Relaxed structures from a DFT study of the aqueous cleavage of the Si-O bond of SiF3-OSi(CH3)3 (a cluster model of a silylated oxide or low-k film) by water; 3 further explicit waters

They can include metastable forms and fragments. Learned potentials proposed many of the starting structures.

The reactants' complex (3 C, 3 F, 17 H, 5 O and 2 Si atoms, singlet), relaxed in B3LYP-D4 in a continuum of water:
30
pbc="F F F"
C -0.522 -1.234 -2.031
Si 0.157 -1.626 -0.345
C -1.04 -1.224 1.016
C 0.777 -3.376 -0.236
O 1.505 -0.63 -0.109
Si 2.722 0.164 -0.708
F 3.231 1.349 0.216
F 2.509 0.725 -2.18
F 3.996 -0.791 -0.843
O 0.45 1.84 2.206
O 0.595 2.236 -0.499
O -2.285 2.158 2.051
O -2.139 2.043 -0.7
H -1.42 -1.843 -2.231
H 0.219 -1.453 -2.817
H -0.804 -0.172 -2.108
H -1.421 -0.197 0.918
H -0.562 -1.326 2.004
H -1.898 -1.915 0.977
H -0.052 -4.087 -0.387
H 1.224 -3.576 0.751
H 1.54 -3.572 -1.007
H 0.648 0.903 2.354
H 0.592 1.977 1.236
H 0.853 3.132 -0.761
H -2.289 2.072 0.278
H -2.39 1.144 -0.964
H -2.51 3.038 2.391
H -0.376 2.18 -0.679
H -1.312 2.061 2.208

The products' complex (3 C, 3 F, 17 H, 5 O and 2 Si atoms, singlet), relaxed in B3LYP-D4 in a continuum of water:
30
pbc="F F F"
C 1.608 -0.379 -2.675
Si 1.472 -0.317 -0.819
C 1.149 1.422 -0.229
C 2.94 -1.072 0.038
O 0.162 -1.299 -0.361
Si -3.007 0.638 -0.233
F -4.642 0.662 -0.364
F -2.918 1.994 -1.275
F -3.101 -0.697 0.793
O -0.878 0.399 2.985
O -0.224 -1.818 2.055
O -2.291 1.51 1.008
O -2.133 -0.292 -1.327
H 1.783 -1.408 -3.028
H 2.446 0.25 -3.021
H 0.686 -0.004 -3.148
H 2.001 2.076 -0.479
H 1.006 1.448 0.864
H 0.248 1.842 -0.704
H 3.101 -2.112 -0.289
H 3.854 -0.497 -0.187
H 2.801 -1.072 1.132
H -0.72 -1.022 -0.73
H -0.039 -1.637 1.032
H -2.037 2.415 0.774
H -0.473 -0.877 2.488
H -1.402 0.843 2.261
H -1.899 0.179 -2.141
H -0.095 0.956 3.119
H 0.604 -2.131 2.46

An intermediate (3 C, 3 F, 17 H, 5 O and 2 Si atoms, singlet), relaxed in B3LYP-D4 in a continuum of water:
30
pbc="F F F"
C 1.727 -0.551 2.337
Si 1.769 -0.73 0.481
C 3.301 0.062 -0.228
C 1.63 -2.524 -0.004
O 0.42 0.103 -0.078
Si -0.057 0.782 -1.507
F 0.701 -0.403 -2.468
F 0.906 1.913 -2.204
F -0.858 2.058 -0.684
O -3.387 2.698 0.09
O -3.48 0.186 -0.411
O -1.855 -0.648 1.378
O -1.561 0.349 -2.147
H 1.765 0.51 2.634
H 2.589 -1.065 2.793
H 0.809 -0.991 2.759
H 4.203 -0.421 0.183
H 3.334 -0.032 -1.325
H 3.344 1.134 0.028
H 0.684 -2.956 0.363
H 1.664 -2.648 -1.097
H 2.459 -3.105 0.434
H -2.452 2.7 -0.208
H -3.859 3.283 -0.524
H -3.612 1.179 -0.195
H -2.808 0.202 -1.178
H -2.926 -0.187 0.376
H -1.917 -0.156 2.212
H -1.014 -0.346 0.959
H -1.521 -0.395 -2.768

An intermediate (3 C, 3 F, 17 H, 5 O and 2 Si atoms, singlet), relaxed in B3LYP-D4 in a continuum of water:
30
pbc="F F F"
C 0.971 -2.249 0.036
Si 1.435 -0.45 0.259
C 1.438 -0.023 2.079
C 3.121 -0.13 -0.486
O 0.317 0.537 -0.443
Si -0.424 0.815 -1.914
F 0.628 2 -2.457
F 0.339 -0.413 -2.763
F -1.493 1.094 -3.193
O -1.438 2.152 -1.021
O -1.779 -0.48 -1.369
O -1.833 1.903 1.528
O -2.3 -0.796 1.238
H 0.95 -2.529 -1.028
H -0.023 -2.461 0.463
H 1.702 -2.898 0.546
H 1.681 1.042 2.236
H 2.18 -0.626 2.628
H 0.448 -0.214 2.527
H 3.892 -0.743 0.01
H 3.132 -0.376 -1.56
H 3.407 0.929 -0.376
H -2.28 2.405 -1.432
H -3.198 -1.109 1.432
H -1.963 -0.606 -0.396
H -2.632 -0.418 -1.828
H -1.575 2.071 -0.015
H -1.009 2.056 2.017
H -1.707 -1.415 1.696
H -1.989 0.932 1.584

An intermediate (3 C, 3 F, 17 H, 5 O and 2 Si atoms, singlet), relaxed in B3LYP-D4 in a continuum of water:
30
pbc="F F F"
C -0.782 -0.131 2.111
Si -1.006 0.925 0.6
C 0.154 2.374 0.585
C -2.781 1.416 0.362
O -0.568 -0.108 -0.723
Si -0.048 0.265 -2.436
F -0.972 1.6 -2.357
F -0.751 -1.135 -2.876
F 0.356 0.603 -4.029
O 1.804 -2.852 1.128
O -0.517 -2.561 -0.16
O 1.524 0.285 -1.918
O 2.739 -0.391 0.47
H -1.448 -1.008 2.097
H 0.257 -0.483 2.203
H -1.023 0.464 3.008
H -0.102 3.046 1.421
H 1.197 2.048 0.716
H 0.08 2.952 -0.349
H -3.125 2.005 1.228
H -3.424 0.525 0.28
H -2.915 2.027 -0.544
H 1.676 -2.876 2.089
H 2.195 -1.96 0.938
H -0.482 -3.104 -0.962
H 0.337 -2.738 0.328
H 2.181 0.453 -2.612
H -0.545 -1.132 -0.499
H 2.301 -0.141 -0.377
H 3.689 -0.367 0.278
